Relaxed structures from a DFT study of these cases:
- a 2-atom Sb cluster on Si(111), with one CH3 on each top Si atom
- a single Sb adatom on Si(111), with one CH3 on each top Si atom
- a 3-atom Sb cluster on Si(111), with one CH3 on each top Si atom
- a 4-atom Sb cluster on Si(111), with one CH3 on each top Si atom
- a 5-atom Sb cluster on Si(111), with one CH3 on each top Si atom
- a 6-atom Sb cluster on Si(111), with one CH3 on each top Si atom

They can include metastable forms and reference structures, such as a clean host or a free molecule. Learned potentials proposed many of the starting structures, and made any amorphous part.

A slab (C9H36Sb6Si54, net moment 1.9 μB), relaxed in r2SCAN+rVV10 with the first 27 atoms held:
105
Lattice="11.531 0 0 -5.7655 9.9861 0 0 0 29.4" pbc="T T F"
H 1.919 1.111 2
H 5.762 1.111 2
H 9.606 1.111 2
H -0.003 4.44 2
H 3.841 4.44 2
H 7.684 4.44 2
H -1.925 7.769 2
H 1.919 7.769 2
H 5.762 7.769 2
Si 1.919 1.111 3.496
Si 5.762 1.111 3.496
Si 9.606 1.111 3.496
Si -0.003 4.44 3.496
Si 3.841 4.44 3.496
Si 7.684 4.44 3.496
Si -1.925 7.769 3.496
Si 1.919 7.769 3.496
Si 5.762 7.769 3.496
Si 3.841 0.002 4.28
Si 7.684 0.002 4.28
Si 11.528 0.002 4.28
Si 1.919 3.33 4.28
Si 5.762 3.33 4.28
Si 9.606 3.33 4.28
Si -0.003 6.659 4.28
Si 3.841 6.659 4.28
Si 7.684 6.659 4.28
Si 3.84 0.001 6.628
Si 7.684 0 6.628
Si 11.528 0.002 6.629
Si 1.918 3.33 6.629
Si 5.762 3.33 6.628
Si 9.606 3.33 6.629
Si -0.004 6.659 6.628
Si 3.84 6.659 6.628
Si 7.685 6.659 6.628
Si -0.003 2.22 7.415
Si 3.84 2.22 7.412
Si 7.684 2.219 7.412
Si -1.925 5.549 7.413
Si 1.917 5.55 7.411
Si 5.762 5.55 7.41
Si -3.846 8.878 7.414
Si -0.005 8.878 7.413
Si 3.841 8.878 7.414
Si -0.004 2.22 9.766
Si 3.839 2.221 9.76
Si 7.684 2.215 9.76
Si -1.926 5.547 9.762
Si 1.915 5.55 9.76
Si 5.761 5.549 9.757
Si -3.846 8.878 9.765
Si -0.005 8.878 9.763
Si 3.841 8.877 9.764
Si 3.838 4.442 10.545
Si 7.682 4.435 10.542
Si 1.917 7.769 10.549
Si 1.919 1.111 10.555
Si 5.76 1.111 10.551
Si 9.606 1.109 10.557
Si -0.005 4.439 10.555
Si -1.926 7.766 10.555
Si 5.764 7.767 10.552
C 3.84 4.443 12.445
C 7.678 4.437 12.446
C 1.924 1.117 12.46
C 5.759 1.117 12.456
C 9.605 1.112 12.463
C -0.004 4.445 12.461
C -1.925 7.764 12.462
C 1.921 7.768 12.452
C 5.764 7.763 12.457
H 4.746 1.011 12.848
H 2.337 2.051 12.847
H 6.167 2.053 12.844
H 4.445 3.625 12.84
H 8.286 3.623 12.845
H 2.83 4.327 12.844
H 6.665 4.323 12.839
H 0.413 5.377 12.85
H 4.246 5.376 12.842
H 8.079 5.376 12.833
H 2.525 6.946 12.842
H 4.752 7.645 12.847
H 2.333 8.699 12.846
H 2.529 0.298 12.855
H 6.362 0.298 12.855
H 10.205 0.289 12.856
H 0.914 1.009 12.858
H 8.591 1.003 12.853
H 10.017 2.044 12.853
H 0.598 3.625 12.859
H -1.016 4.341 12.857
H -1.319 6.944 12.852
H 6.367 6.942 12.85
H -2.938 7.646 12.852
H 0.911 7.653 12.851
H -1.52 8.698 12.856
H 6.17 8.696 12.853
Sb -3.133 5.924 16.102
Sb 3.854 7.208 16.13
Sb 4.967 2.667 16.204
Sb 2.306 3.019 16.192
Sb 5.745 5.265 16.171
Sb 1.661 5.659 16.15

A slab (C9H36Sb6Si54), relaxed in r2SCAN+rVV10 with the first 27 atoms held:
105
Lattice="11.531 0 0 -5.7655 9.9861 0 0 0 29.4" pbc="T T F"
H 1.919 1.111 2
H 5.762 1.111 2
H 9.606 1.111 2
H -0.003 4.44 2
H 3.841 4.44 2
H 7.684 4.44 2
H -1.925 7.769 2
H 1.919 7.769 2
H 5.762 7.769 2
Si 1.919 1.111 3.496
Si 5.762 1.111 3.496
Si 9.606 1.111 3.496
Si -0.003 4.44 3.496
Si 3.841 4.44 3.496
Si 7.684 4.44 3.496
Si -1.925 7.769 3.496
Si 1.919 7.769 3.496
Si 5.762 7.769 3.496
Si 3.841 0.002 4.28
Si 7.684 0.002 4.28
Si 11.528 0.002 4.28
Si 1.919 3.33 4.28
Si 5.762 3.33 4.28
Si 9.606 3.33 4.28
Si -0.003 6.659 4.28
Si 3.841 6.659 4.28
Si 7.684 6.659 4.28
Si 3.84 0.001 6.629
Si 7.684 0.001 6.628
Si 11.528 0.001 6.629
Si -1.924 3.331 6.628
Si 1.919 3.33 6.627
Si 5.761 3.331 6.628
Si -0.003 6.658 6.628
Si 3.839 6.658 6.628
Si 7.684 6.659 6.629
Si -0.002 2.221 7.411
Si 3.84 2.221 7.41
Si 7.685 2.222 7.406
Si 1.918 5.548 7.412
Si -1.924 5.55 7.412
Si 5.761 5.551 7.411
Si -3.847 8.878 7.414
Si -0.004 8.877 7.408
Si 3.841 8.877 7.409
Si -0.001 2.222 9.761
Si 3.838 2.223 9.76
Si 7.684 2.225 9.754
Si 1.918 5.546 9.762
Si -1.924 5.551 9.762
Si 5.761 5.552 9.761
Si -3.847 8.878 9.765
Si -0.004 8.875 9.757
Si 3.84 8.875 9.758
Si 5.763 1.111 10.531
Si 9.605 1.111 10.535
Si 7.684 4.444 10.545
Si 1.918 7.766 10.545
Si 1.919 1.111 10.553
Si -0.004 4.439 10.554
Si 3.841 4.44 10.553
Si -1.924 7.769 10.553
Si 5.761 7.77 10.554
C 5.776 1.114 12.438
C 9.606 1.113 12.443
C 7.681 4.445 12.449
C 1.916 7.763 12.449
C 1.923 1.113 12.46
C -0.009 4.436 12.461
C 3.842 4.437 12.46
C -1.921 7.771 12.46
C 5.756 7.772 12.461
H 6.392 0.297 12.82
H 10.221 0.298 12.831
H 4.769 0.996 12.842
H 8.594 0.99 12.836
H 2.333 2.047 12.85
H 6.186 2.053 12.818
H 10.005 2.054 12.827
H 8.278 3.621 12.846
H 6.668 4.339 12.842
H 8.096 5.375 12.843
H 2.522 6.946 12.844
H 0.903 7.65 12.842
H 2.32 8.697 12.844
H 2.528 0.292 12.85
H 0.911 1.001 12.854
H 0.588 3.61 12.853
H 4.446 3.615 12.851
H -1.024 4.33 12.85
H 2.829 4.324 12.851
H 0.405 5.366 12.856
H 4.252 5.369 12.854
H -1.317 6.951 12.853
H 6.358 6.952 12.856
H -2.934 7.66 12.852
H 4.742 7.662 12.851
H -1.51 8.704 12.85
H 6.165 8.706 12.852
Sb 6.271 2.56 15.937
Sb 0.479 9.649 15.936
Sb 9.125 2.535 15.955
Sb 3.333 9.624 15.951
Sb 7.683 2.544 18.426
Sb 1.892 9.637 18.423

A slab (C9H36Sb6Si54), relaxed in r2SCAN+rVV10 with the first 27 atoms held:
105
Lattice="11.531 0 0 -5.7655 9.9861 0 0 0 29.4" pbc="T T F"
H 1.919 1.111 2
H 5.762 1.111 2
H 9.606 1.111 2
H -0.003 4.44 2
H 3.841 4.44 2
H 7.684 4.44 2
H -1.925 7.769 2
H 1.919 7.769 2
H 5.762 7.769 2
Si 1.919 1.111 3.496
Si 5.762 1.111 3.496
Si 9.606 1.111 3.496
Si -0.003 4.44 3.496
Si 3.841 4.44 3.496
Si 7.684 4.44 3.496
Si -1.925 7.769 3.496
Si 1.919 7.769 3.496
Si 5.762 7.769 3.496
Si 3.841 0.002 4.28
Si 7.684 0.002 4.28
Si 11.528 0.002 4.28
Si 1.919 3.33 4.28
Si 5.762 3.33 4.28
Si 9.606 3.33 4.28
Si -0.003 6.659 4.28
Si 3.841 6.659 4.28
Si 7.684 6.659 4.28
Si -0.003 0.003 6.629
Si 3.838 0.002 6.629
Si 7.682 0.004 6.629
Si 1.917 3.33 6.628
Si 5.759 3.331 6.629
Si 9.604 3.331 6.63
Si -0.006 6.66 6.629
Si 3.839 6.66 6.629
Si 7.683 6.659 6.63
Si -0.004 2.222 7.412
Si 3.838 2.22 7.412
Si 7.681 2.223 7.411
Si 1.916 5.549 7.408
Si -1.927 5.55 7.414
Si 5.76 5.55 7.412
Si -3.848 8.878 7.414
Si -0.006 8.88 7.409
Si 3.84 8.88 7.407
Si -0.005 2.224 9.762
Si 3.836 2.22 9.763
Si 7.679 2.225 9.762
Si 1.915 5.548 9.757
Si 5.758 5.549 9.763
Si -1.928 5.551 9.766
Si -3.848 8.88 9.766
Si -0.009 8.883 9.759
Si 3.84 8.885 9.756
Si 9.602 1.117 10.545
Si 3.835 4.439 10.547
Si 1.917 7.772 10.528
Si 5.758 7.77 10.544
Si 1.914 1.112 10.555
Si 5.759 1.114 10.552
Si -0.006 4.442 10.552
Si 7.68 4.443 10.555
Si -1.926 7.77 10.554
C 9.602 1.119 12.449
C 1.927 7.774 12.434
C 1.912 1.11 12.462
C 5.762 1.111 12.458
C -0.004 4.442 12.459
C 3.831 4.439 12.451
C 7.676 4.445 12.462
C -1.919 7.772 12.462
C 5.755 7.772 12.453
H 6.371 0.293 12.847
H 10.204 0.297 12.842
H 8.591 1.006 12.844
H 10.013 2.05 12.842
H 4.437 3.622 12.847
H -1.017 4.335 12.85
H 2.818 4.326 12.843
H 4.234 5.374 12.845
H 6.355 6.949 12.845
H 2.537 6.955 12.819
H 0.915 7.658 12.83
H 4.738 7.664 12.838
H 2.337 8.71 12.818
H 6.165 8.707 12.84
H 2.512 0.286 12.853
H 0.898 1.001 12.853
H 4.751 0.994 12.851
H 2.324 2.041 12.856
H 6.169 2.044 12.852
H 0.597 3.62 12.851
H 8.277 3.624 12.856
H 6.662 4.336 12.852
H 0.41 5.373 12.851
H 8.086 5.378 12.852
H -1.314 6.951 12.852
H -2.931 7.658 12.856
H -1.51 8.706 12.851
Sb 1.936 6.431 15.927
Sb 2.073 9.328 15.917
Sb 4.786 6.298 15.968
Sb 4.922 9.194 15.96
Sb 3.323 6.376 18.426
Sb 3.459 9.268 18.416

A slab (C9H36Sb6Si54, net moment 1.8 μB), relaxed in PBEsol with the first 27 atoms held:
105
Lattice="11.531 0 0 -5.7655 9.9861 0 0 0 29.4" pbc="T T F"
H 1.919 1.111 2
H 5.762 1.111 2
H 9.606 1.111 2
H -0.003 4.44 2
H 3.841 4.44 2
H 7.684 4.44 2
H -1.925 7.769 2
H 1.919 7.769 2
H 5.762 7.769 2
Si 1.919 1.111 3.496
Si 5.762 1.111 3.496
Si 9.606 1.111 3.496
Si -0.003 4.44 3.496
Si 3.841 4.44 3.496
Si 7.684 4.44 3.496
Si -1.925 7.769 3.496
Si 1.919 7.769 3.496
Si 5.762 7.769 3.496
Si 3.841 0.002 4.28
Si 7.684 0.002 4.28
Si 11.528 0.002 4.28
Si 1.919 3.33 4.28
Si 5.762 3.33 4.28
Si 9.606 3.33 4.28
Si -0.003 6.659 4.28
Si 3.841 6.659 4.28
Si 7.684 6.659 4.28
Si 3.84 0.002 6.624
Si 7.684 0.001 6.624
Si 11.528 0.002 6.625
Si 1.919 3.331 6.624
Si 5.762 3.331 6.624
Si 9.606 3.33 6.625
Si -0.003 6.659 6.624
Si 3.84 6.659 6.624
Si 7.685 6.66 6.624
Si -0.003 2.221 7.41
Si 3.84 2.221 7.409
Si 7.684 2.22 7.408
Si -1.925 5.55 7.409
Si 1.918 5.55 7.408
Si 5.763 5.55 7.408
Si -3.846 8.878 7.41
Si -0.004 8.879 7.409
Si 3.841 8.879 7.409
Si -0.002 2.221 9.757
Si 3.84 2.223 9.754
Si 7.684 2.219 9.753
Si -1.925 5.548 9.755
Si 1.918 5.55 9.753
Si 5.762 5.55 9.752
Si -3.847 8.879 9.757
Si -0.004 8.879 9.755
Si 3.842 8.877 9.755
Si 1.92 1.113 10.548
Si 5.761 1.112 10.545
Si 9.606 1.111 10.546
Si -0.003 4.441 10.549
Si 3.84 4.442 10.546
Si 7.683 4.438 10.542
Si -1.925 7.767 10.547
Si 1.918 7.769 10.544
Si 5.764 7.767 10.548
C 5.759 1.115 12.449
C 9.605 1.112 12.449
C 3.842 4.443 12.444
C 7.681 4.437 12.444
C 1.92 7.771 12.445
C 1.922 1.114 12.451
C -0.003 4.444 12.452
C -1.923 7.765 12.451
C 5.764 7.767 12.451
H 2.562 0.309 12.845
H 6.399 0.311 12.846
H 10.242 0.305 12.845
H 0.906 0.964 12.848
H 4.741 0.967 12.843
H 8.586 0.964 12.841
H 2.301 2.07 12.848
H 6.133 2.074 12.843
H 9.984 2.068 12.842
H 4.483 3.641 12.845
H 8.327 3.637 12.841
H -1.02 4.3 12.849
H 2.828 4.286 12.848
H 6.666 4.282 12.844
H 0.382 5.398 12.847
H 4.214 5.399 12.846
H 8.051 5.396 12.841
H -1.278 6.962 12.843
H 2.56 6.968 12.845
H -2.938 7.605 12.849
H 0.905 7.617 12.844
H 4.749 7.609 12.85
H -1.551 8.723 12.846
H 2.298 8.728 12.839
H 6.138 8.725 12.845
H 0.636 3.64 12.853
H 6.406 6.965 12.85
Sb -3.161 5.966 16.17
Sb 2.326 2.986 16.323
Sb 5.761 5.258 16.323
Sb 1.653 5.619 16.29
Sb 3.837 7.17 16.262
Sb 4.984 2.66 16.351

A slab (C9H36Sb6Si54, net moment 1.8 μB), relaxed in rev-vdW-DF2 with the first 27 atoms held:
105
Lattice="11.531 0 0 -5.7655 9.9861 0 0 0 29.4" pbc="T T F"
H 1.919 1.111 2
H 5.762 1.111 2
H 9.606 1.111 2
H -0.003 4.44 2
H 3.841 4.44 2
H 7.684 4.44 2
H -1.925 7.769 2
H 1.919 7.769 2
H 5.762 7.769 2
Si 1.919 1.111 3.496
Si 5.762 1.111 3.496
Si 9.606 1.111 3.496
Si -0.003 4.44 3.496
Si 3.841 4.44 3.496
Si 7.684 4.44 3.496
Si -1.925 7.769 3.496
Si 1.919 7.769 3.496
Si 5.762 7.769 3.496
Si 3.841 0.002 4.28
Si 7.684 0.002 4.28
Si 11.528 0.002 4.28
Si 1.919 3.33 4.28
Si 5.762 3.33 4.28
Si 9.606 3.33 4.28
Si -0.003 6.659 4.28
Si 3.841 6.659 4.28
Si 7.684 6.659 4.28
Si 3.84 0.002 6.635
Si 7.684 0.001 6.635
Si 11.528 0.002 6.636
Si 1.918 3.33 6.636
Si 5.762 3.33 6.636
Si 9.606 3.33 6.636
Si -0.004 6.659 6.635
Si 3.84 6.66 6.635
Si 7.685 6.66 6.635
Si -0.003 2.22 7.434
Si 3.84 2.22 7.431
Si 7.684 2.219 7.431
Si -1.925 5.55 7.432
Si 1.917 5.55 7.43
Si 5.763 5.55 7.429
Si -3.846 8.878 7.433
Si -0.004 8.878 7.431
Si 3.841 8.879 7.433
Si -0.003 2.22 9.791
Si 3.84 2.222 9.786
Si 7.685 2.216 9.786
Si -1.925 5.548 9.787
Si 1.917 5.55 9.785
Si 5.762 5.55 9.782
Si -3.846 8.879 9.789
Si -0.005 8.878 9.787
Si 3.842 8.878 9.789
Si 1.92 1.111 10.588
Si 5.761 1.111 10.585
Si 9.606 1.11 10.591
Si -0.004 4.44 10.588
Si 3.84 4.442 10.58
Si 7.682 4.436 10.577
Si -1.925 7.767 10.587
Si 1.918 7.769 10.581
Si 5.764 7.767 10.585
C 1.923 1.115 12.502
C 5.76 1.115 12.499
C 9.605 1.111 12.507
C -0.004 4.444 12.502
C 3.841 4.444 12.487
C 7.678 4.437 12.488
C -1.923 7.766 12.502
C 1.92 7.768 12.493
C 5.765 7.764 12.498
H 2.551 0.305 12.899
H 6.387 0.305 12.898
H 10.23 0.298 12.902
H 0.907 0.98 12.901
H 4.742 0.981 12.893
H 8.587 0.977 12.9
H 2.314 2.065 12.894
H 6.146 2.066 12.891
H 9.996 2.061 12.9
H 0.623 3.632 12.901
H 4.472 3.636 12.886
H 8.311 3.632 12.89
H -1.021 4.312 12.9
H 2.828 4.301 12.889
H 6.662 4.296 12.886
H 0.392 5.391 12.896
H 4.226 5.394 12.887
H 8.059 5.39 12.883
H -1.292 6.956 12.895
H 2.549 6.957 12.887
H 6.394 6.954 12.895
H -2.939 7.622 12.898
H 0.906 7.627 12.893
H 4.749 7.62 12.894
H -1.538 8.717 12.899
H 2.31 8.717 12.89
H 6.15 8.714 12.897
Sb -3.1 6.006 16.191
Sb 4.993 2.653 16.329
Sb 2.309 2.984 16.31
Sb 5.791 5.278 16.319
Sb 1.635 5.649 16.277
Sb 3.844 7.21 16.268

A slab (C9H36Sb6Si54), relaxed in PBEsol with the first 27 atoms held:
105
Lattice="11.531 0 0 -5.7655 9.9861 0 0 0 29.4" pbc="T T F"
H 1.919 1.111 2
H 5.762 1.111 2
H 9.606 1.111 2
H -0.003 4.44 2
H 3.841 4.44 2
H 7.684 4.44 2
H -1.925 7.769 2
H 1.919 7.769 2
H 5.762 7.769 2
Si 1.919 1.111 3.496
Si 5.762 1.111 3.496
Si 9.606 1.111 3.496
Si -0.003 4.44 3.496
Si 3.841 4.44 3.496
Si 7.684 4.44 3.496
Si -1.925 7.769 3.496
Si 1.919 7.769 3.496
Si 5.762 7.769 3.496
Si 3.841 0.002 4.28
Si 7.684 0.002 4.28
Si 11.528 0.002 4.28
Si 1.919 3.33 4.28
Si 5.762 3.33 4.28
Si 9.606 3.33 4.28
Si -0.003 6.659 4.28
Si 3.841 6.659 4.28
Si 7.684 6.659 4.28
Si 3.84 0.001 6.625
Si 7.684 0.002 6.625
Si 11.528 0.001 6.625
Si -1.924 3.331 6.625
Si 1.919 3.329 6.625
Si 5.762 3.331 6.625
Si -0.003 6.658 6.625
Si 3.84 6.659 6.625
Si 7.684 6.659 6.625
Si -0.003 2.22 7.406
Si 3.841 2.22 7.406
Si 7.685 2.221 7.404
Si -1.925 5.55 7.406
Si 1.919 5.548 7.406
Si 5.762 5.55 7.406
Si -3.847 8.878 7.407
Si -0.003 8.878 7.405
Si 3.841 8.878 7.405
Si -0.002 2.221 9.753
Si 3.84 2.222 9.753
Si 7.684 2.224 9.751
Si -1.924 5.55 9.753
Si 1.918 5.546 9.754
Si 5.761 5.551 9.753
Si -3.847 8.877 9.754
Si -0.003 8.875 9.751
Si 3.84 8.876 9.752
Si 1.919 1.11 10.541
Si 5.763 1.11 10.533
Si 9.605 1.11 10.535
Si -0.004 4.439 10.544
Si 3.842 4.439 10.544
Si 7.684 4.443 10.539
Si -1.924 7.769 10.543
Si 1.918 7.766 10.539
Si 5.762 7.769 10.543
C 1.924 1.111 12.447
C 5.772 1.113 12.441
C 9.608 1.112 12.443
C -0.006 4.435 12.45
C 3.842 4.439 12.45
C 7.682 4.448 12.444
C -1.921 7.769 12.449
C 1.917 7.761 12.443
C 5.759 7.772 12.449
H 2.567 0.307 12.838
H 6.423 0.31 12.827
H 10.259 0.312 12.832
H 8.592 0.948 12.839
H 0.907 0.958 12.843
H 4.758 0.954 12.84
H 2.3 2.07 12.838
H 6.148 2.075 12.826
H 9.975 2.076 12.83
H 0.632 3.627 12.841
H 4.485 3.636 12.845
H 8.318 3.643 12.846
H -1.024 4.285 12.844
H 2.825 4.284 12.842
H 6.665 4.3 12.84
H 0.374 5.39 12.845
H 4.217 5.396 12.843
H 8.062 5.405 12.835
H -1.281 6.963 12.841
H 2.56 6.957 12.835
H 6.398 6.968 12.845
H -2.939 7.618 12.843
H 0.9 7.605 12.837
H 4.74 7.624 12.843
H -1.542 8.725 12.843
H 2.289 8.717 12.845
H 6.136 8.73 12.84
Sb 6.265 2.576 15.959
Sb 9.114 2.554 15.971
Sb 0.476 9.674 15.958
Sb 3.325 9.652 15.969
Sb 7.679 2.564 18.44
Sb 1.891 9.664 18.439

A slab (C9H36Sb6Si54), relaxed in rev-vdW-DF2 with the first 27 atoms held:
105
Lattice="11.531 0 0 -5.7655 9.9861 0 0 0 29.4" pbc="T T F"
H 1.919 1.111 2
H 5.762 1.111 2
H 9.606 1.111 2
H -0.003 4.44 2
H 3.841 4.44 2
H 7.684 4.44 2
H -1.925 7.769 2
H 1.919 7.769 2
H 5.762 7.769 2
Si 1.919 1.111 3.496
Si 5.762 1.111 3.496
Si 9.606 1.111 3.496
Si -0.003 4.44 3.496
Si 3.841 4.44 3.496
Si 7.684 4.44 3.496
Si -1.925 7.769 3.496
Si 1.919 7.769 3.496
Si 5.762 7.769 3.496
Si 3.841 0.002 4.28
Si 7.684 0.002 4.28
Si 11.528 0.002 4.28
Si 1.919 3.33 4.28
Si 5.762 3.33 4.28
Si 9.606 3.33 4.28
Si -0.003 6.659 4.28
Si 3.841 6.659 4.28
Si 7.684 6.659 4.28
Si 3.84 0.001 6.637
Si 7.684 0.002 6.636
Si 11.529 0.001 6.637
Si -1.923 3.331 6.636
Si 1.919 3.33 6.635
Si 5.762 3.331 6.636
Si -0.002 6.658 6.636
Si 3.84 6.658 6.636
Si 7.684 6.659 6.637
Si -0.001 2.221 7.428
Si 3.84 2.221 7.428
Si 7.685 2.222 7.423
Si 1.919 5.548 7.429
Si -1.924 5.55 7.429
Si 5.762 5.551 7.429
Si -3.847 8.878 7.431
Si -0.003 8.877 7.426
Si 3.841 8.877 7.426
Si -0.001 2.221 9.786
Si 3.839 2.222 9.786
Si 7.685 2.225 9.778
Si 1.918 5.545 9.787
Si -1.923 5.551 9.786
Si 5.761 5.551 9.786
Si -3.847 8.877 9.79
Si -0.003 8.875 9.782
Si 3.84 8.875 9.783
Si 1.919 1.111 10.585
Si 5.764 1.111 10.565
Si 9.605 1.111 10.567
Si -0.004 4.439 10.585
Si 3.842 4.44 10.585
Si 7.684 4.443 10.576
Si -1.924 7.769 10.584
Si 1.918 7.765 10.575
Si 5.761 7.769 10.585
C 1.924 1.112 12.502
C 5.777 1.114 12.481
C 9.606 1.113 12.483
C -0.008 4.436 12.502
C 3.843 4.437 12.501
C 7.683 4.445 12.489
C -1.92 7.771 12.501
C 1.917 7.764 12.489
C 5.756 7.772 12.502
H 2.554 0.301 12.895
H 6.417 0.306 12.866
H 10.245 0.308 12.874
H 0.908 0.973 12.899
H 4.764 0.969 12.884
H 8.59 0.964 12.877
H 2.312 2.063 12.894
H 6.165 2.07 12.864
H 9.985 2.071 12.869
H 0.616 3.62 12.896
H 4.473 3.626 12.894
H 8.306 3.631 12.887
H -1.027 4.301 12.895
H 2.827 4.297 12.896
H 6.666 4.31 12.885
H 0.384 5.383 12.899
H 4.232 5.386 12.897
H 8.076 5.393 12.884
H -1.291 6.96 12.896
H 2.55 6.957 12.885
H 6.384 6.961 12.899
H -2.937 7.634 12.897
H 0.901 7.623 12.884
H 4.739 7.636 12.895
H -1.529 8.721 12.893
H 2.301 8.715 12.885
H 6.145 8.723 12.895
Sb 6.242 2.574 16.039
Sb 9.121 2.553 16.046
Sb 0.455 9.635 16.03
Sb 3.334 9.615 16.036
Sb 7.676 2.554 18.542
Sb 1.889 9.621 18.533
